Relaxed structures from a DFT study of these cases:
- Mn in place of one Ir atom in the top plane of the Ir(111) surface
- Mn in place of one Ir atom 2.2 Å below the Ir(111) surface
- Mn in place of one Ir atom 4.4 Å below the Ir(111) surface

They can include metastable forms, forms that only their symmetry keeps from distorting, and reference structures, such as a clean host or a free molecule. Many lattices were held, and may come from another functional. Learned potentials proposed many of the starting structures, and made any amorphous part.

A slab (53 Ir and 1 Mn atoms, net moment 2.7 μB), relaxed in rev-vdW-DF2 with the first 18 atoms held:
54
Lattice="8.1915 0 0 -4.0958 7.0941 0 0 0 24.6" pbc="T T F"
Ir 1.365 0.788 5.5
Ir 4.096 0.788 5.5
Ir 6.826 0.788 5.5
Ir 0 3.153 5.5
Ir 2.731 3.153 5.5
Ir 5.461 3.153 5.5
Ir -1.365 5.518 5.5
Ir 1.365 5.518 5.5
Ir 4.096 5.518 5.5
Ir 0 0 7.73
Ir 2.731 0 7.73
Ir 5.461 0 7.73
Ir -1.365 2.365 7.73
Ir 1.365 2.365 7.73
Ir 4.096 2.365 7.73
Ir -2.73 4.729 7.73
Ir 0 4.729 7.73
Ir 2.73 4.729 7.73
Ir 0.001 1.574 9.936
Ir 2.73 1.576 9.942
Ir 5.46 1.574 9.936
Ir 1.368 3.941 9.936
Ir 4.093 3.941 9.936
Ir -2.732 6.308 9.936
Ir 0.001 6.308 9.936
Ir 2.73 6.306 9.939
Ir -1.365 3.941 9.953
Ir 1.363 0.787 12.172
Ir 4.098 0.786 12.173
Ir 6.826 0.792 12.171
Ir 0 3.152 12.163
Ir 2.73 3.156 12.172
Ir 5.46 3.152 12.163
Ir -1.366 5.518 12.163
Ir 1.361 5.515 12.171
Ir 4.099 5.515 12.171
Ir 0.007 0.004 14.391
Ir 2.73 0.02 14.402
Ir 5.454 0.004 14.391
Ir -1.365 2.374 14.379
Ir 1.382 2.355 14.401
Ir 4.079 2.355 14.401
Ir -2.722 4.724 14.379
Ir -0.009 4.724 14.38
Ir 2.731 4.721 14.391
Ir -0.005 1.568 16.558
Mn 2.73 1.576 16.644
Ir 5.466 1.568 16.558
Ir -1.366 3.941 16.563
Ir 1.37 3.948 16.559
Ir 4.091 3.949 16.558
Ir -2.74 6.306 16.558
Ir 0.009 6.306 16.559
Ir 2.73 6.305 16.577

A slab (53 Ir and 1 Mn atoms, net moment 1.8 μB), relaxed in rev-vdW-DF2 with the first 18 atoms held:
54
Lattice="8.1915 0 0 -4.0958 7.0941 0 0 0 24.6" pbc="T T F"
Ir 1.365 0.788 5.5
Ir 4.096 0.788 5.5
Ir 6.826 0.788 5.5
Ir 0 3.153 5.5
Ir 2.731 3.153 5.5
Ir 5.461 3.153 5.5
Ir -1.365 5.518 5.5
Ir 1.365 5.518 5.5
Ir 4.096 5.518 5.5
Ir 0 0 7.73
Ir 2.731 0 7.73
Ir 5.461 0 7.73
Ir -1.365 2.365 7.73
Ir 1.365 2.365 7.73
Ir 4.096 2.365 7.73
Ir -2.73 4.729 7.73
Ir 0 4.729 7.73
Ir 2.73 4.729 7.73
Ir -0.001 1.576 9.937
Ir 2.731 1.576 9.937
Ir 5.461 1.574 9.938
Ir -1.365 3.941 9.939
Ir 1.365 3.942 9.937
Ir 4.096 3.941 9.939
Ir -2.73 6.306 9.939
Ir 0.002 6.307 9.938
Ir 2.729 6.307 9.938
Ir 1.366 0.79 12.172
Ir 4.106 0.783 12.175
Ir 6.816 0.783 12.174
Ir 5.461 3.15 12.169
Ir 0.001 3.153 12.172
Ir 2.73 3.152 12.172
Ir -1.362 5.52 12.169
Ir 1.366 5.53 12.175
Ir 4.093 5.52 12.169
Ir 2.761 0.002 14.38
Mn 5.461 0 14.399
Ir 8.162 0.002 14.38
Ir 4.109 2.339 14.381
Ir 6.813 2.339 14.38
Ir 1.365 2.365 14.373
Ir -2.73 4.73 14.382
Ir 0.017 4.754 14.38
Ir 2.714 4.754 14.38
Ir 5.462 1.541 16.539
Ir -1.368 3.944 16.545
Ir 4.101 3.944 16.545
Ir -2.729 6.303 16.545
Ir 0.032 6.325 16.539
Ir 2.7 6.324 16.539
Ir 0.001 1.577 16.552
Ir 2.731 1.577 16.552
Ir 1.366 3.941 16.552

A slab (53 Ir and 1 Mn atoms, net moment 1.7 μB), relaxed in rev-vdW-DF2 with the first 18 atoms held:
54
Lattice="8.1915 0 0 -4.0958 7.0941 0 0 0 24.6" pbc="T T F"
Ir 1.365 0.788 5.5
Ir 4.096 0.788 5.5
Ir 6.826 0.788 5.5
Ir 0 3.153 5.5
Ir 2.731 3.153 5.5
Ir 5.461 3.153 5.5
Ir -1.365 5.518 5.5
Ir 1.365 5.518 5.5
Ir 4.096 5.518 5.5
Ir 0 0 7.73
Ir 2.731 0 7.73
Ir 5.461 0 7.73
Ir -1.365 2.365 7.73
Ir 1.365 2.365 7.73
Ir 4.096 2.365 7.73
Ir -2.73 4.729 7.73
Ir 0 4.729 7.73
Ir 2.73 4.729 7.73
Ir -0.003 1.574 9.939
Ir 2.731 1.574 9.939
Ir 5.465 1.574 9.939
Ir 1.364 3.942 9.939
Ir 4.099 3.942 9.939
Ir 2.731 6.31 9.939
Ir -1.365 3.953 9.95
Ir -2.719 6.3 9.95
Ir -0.01 6.299 9.95
Ir 1.38 0.765 12.161
Ir 4.082 0.765 12.161
Ir 6.827 0.788 12.162
Ir -0.012 3.176 12.161
Ir 2.731 3.153 12.161
Ir 5.474 3.176 12.162
Mn -1.365 5.517 12.157
Ir 1.339 5.516 12.161
Ir 4.123 5.516 12.161
Ir -1.364 2.367 14.37
Ir 1.368 2.365 14.369
Ir 4.095 2.365 14.368
Ir -2.714 4.738 14.361
Ir -0.015 4.738 14.361
Ir 2.731 4.726 14.368
Ir -4.092 7.092 14.369
Ir -1.364 7.076 14.361
Ir 1.363 7.092 14.369
Ir 0.007 1.577 16.548
Ir 5.458 1.578 16.548
Ir 2.733 6.299 16.548
Ir 2.733 1.577 16.553
Ir -1.363 3.94 16.558
Ir 1.37 3.939 16.554
Ir 4.097 3.939 16.553
Ir -2.726 6.304 16.558
Ir 0.002 6.304 16.558
